Relaxed crystal structures

La2CuRuO6 (P21/c), relaxed in r2SCAN:
{"group": "P2_1/n", "cell": {"a": 5.555, "b": 5.871, "c": 7.728, "beta": 90.23}, "sites": [["Cu", "2a", 0, 0, 0], ["Ru", "2d", 0, 0, 0.5], ["La", "4e", 0.4878, 0.0604, 0.7505], ["O", "4e", 0.713, 0.1862, 0.4565], ["O", "4e", 0.8107, 0.7128, 0.4514], ["O", "4e", 0.0882, 0.0291, 0.2499]]}

La2AgRuO6 (P21/c), relaxed in r2SCAN:
{"group": "P2_1/n", "cell": {"a": 5.628, "b": 6.17, "c": 7.956, "beta": 88.04}, "sites": [["Ag", "2a", 0, 0, 0], ["Ru", "2d", 0, 0, 0.5], ["La", "4e", 0.4782, 0.074, 0.7481], ["O", "4e", 0.7092, 0.1592, 0.4512], ["O", "4e", 0.8514, 0.7272, 0.4288], ["O", "4e", 0.1231, 0.0563, 0.2706]]}

La2CuRuO6 (P-1), relaxed in r2SCAN:
{"group": "P-1", "cell": {"a": 5.608, "b": 5.766, "c": 7.745, "alpha": 90.32, "beta": 91.55, "gamma": 93.74}, "sites": [["La", "2i", 0.0009, 0.4802, 0.2575], ["La", "2i", 0.4868, 0.0012, 0.7545], ["Cu", "1a", 0, 0, 0], ["Cu", "1b", 0, 0, 0.5], ["Ru", "1e", 0.5, 0.5, 0], ["Ru", "1h", 0.5, 0.5, 0.5], ["O", "2i", 0.0362, 0.9401, 0.7491], ["O", "2i", 0.1987, 0.3056, 0.5168], ["O", "2i", 0.2235, 0.6765, 0.0424], ["O", "2i", 0.3052, 0.1902, 0.9954], ["O", "2i", 0.3105, 0.7779, 0.4553], ["O", "2i", 0.4578, 0.5716, 0.7489]]}

La3RuO4N2 (Pc), relaxed in r2SCAN:
{"group": "Pn", "cell": {"a": 5.848, "b": 6.031, "c": 8.513, "beta": 91.57}, "sites": [["La", "2a", 0, 0.7559, 0], ["Ru", "2a", -0.0067, 0.7584, 0.488], ["La", "2a", 0.4856, 0.7902, 0.7451], ["La", "2a", 0.5256, 0.6927, 0.2486], ["N", "2a", 0.7272, 0.9254, 0.4552], ["O", "2a", 0.277, 0.5536, 0.5715], ["O", "2a", 0.821, 0.4694, 0.4339], ["O", "2a", 0.1783, 0.0246, 0.5755], ["N", "2a", 0.111, 0.7934, 0.2871], ["O", "2a", 0.8757, 0.6881, 0.7367]]}

La3TaO4N2 (Pc), relaxed in r2SCAN:
{"group": "Pn", "cell": {"a": 5.859, "b": 6.028, "c": 8.685, "beta": 90.64}, "sites": [["La", "2a", 0, 0.7611, 0], ["Ta", "2a", -0.0069, 0.7514, 0.4887], ["La", "2a", 0.4936, 0.7824, 0.7377], ["La", "2a", 0.5122, 0.7046, 0.2484], ["N", "2a", 0.6972, 0.8958, 0.4673], ["O", "2a", 0.265, 0.5492, 0.5767], ["O", "2a", 0.8433, 0.4439, 0.4492], ["O", "2a", 0.1749, 0.0067, 0.5861], ["N", "2a", 0.1063, 0.7972, 0.2838], ["O", "2a", 0.8801, 0.6817, 0.7422]]}

La2AuRuO6 (Pnnm), relaxed in r2SCAN:
{"group": "Pnnm", "cell": {"a": 5.589, "b": 5.795, "c": 9.369}, "sites": [["La", "4e", 0, 0, 0.2186], ["Au", "2c", 0, 0.5, 0], ["Ru", "2d", 0, 0.5, 0.5], ["O", "4g", 0.1917, 0.1885, 0], ["O", "8h", 0.1419, 0.3111, 0.3529]]}

La2AgRuO6 (Pnnm), relaxed in r2SCAN:
{"group": "Pnnm", "cell": {"a": 5.614, "b": 5.881, "c": 9.218}, "sites": [["La", "4e", 0, 0, 0.2178], ["Ag", "2c", 0, 0.5, 0], ["Ru", "2d", 0, 0.5, 0.5], ["O", "4g", 0.2001, 0.1827, 0], ["O", "8h", 0.1447, 0.3093, 0.3518]]}

La2CuRuO6 (P21/m), relaxed in r2SCAN:
{"group": "P2_1/m", "cell": {"a": 8.32, "b": 7.722, "c": 7.769, "beta": 88}, "sites": [["Cu", "2a", 0, 0, 0], ["Cu", "2c", 0, 0, 0.5], ["Ru", "2b", 0.5, 0, 0], ["Ru", "2d", 0.5, 0, 0.5], ["La", "2e", 0.2151, 0.25, 0.7206], ["La", "2e", 0.2024, 0.25, 0.2258], ["La", "2e", 0.7492, 0.25, 0.2128], ["La", "2e", 0.7463, 0.25, 0.7213], ["O", "2e", 0.0311, 0.25, 0.9702], ["O", "2e", 0.98, 0.25, 0.5346], ["O", "2e", 0.4716, 0.25, 0.0756], ["O", "2e", 0.5755, 0.25, 0.4677], ["O", "4f", 0.4425, 0.0507, 0.7532], ["O", "4f", 0.9615, 0.034, 0.2516], ["O", "4f", 0.279, 0.0498, 0.4477], ["O", "4f", 0.7298, 0.0434, 0.9526]]}
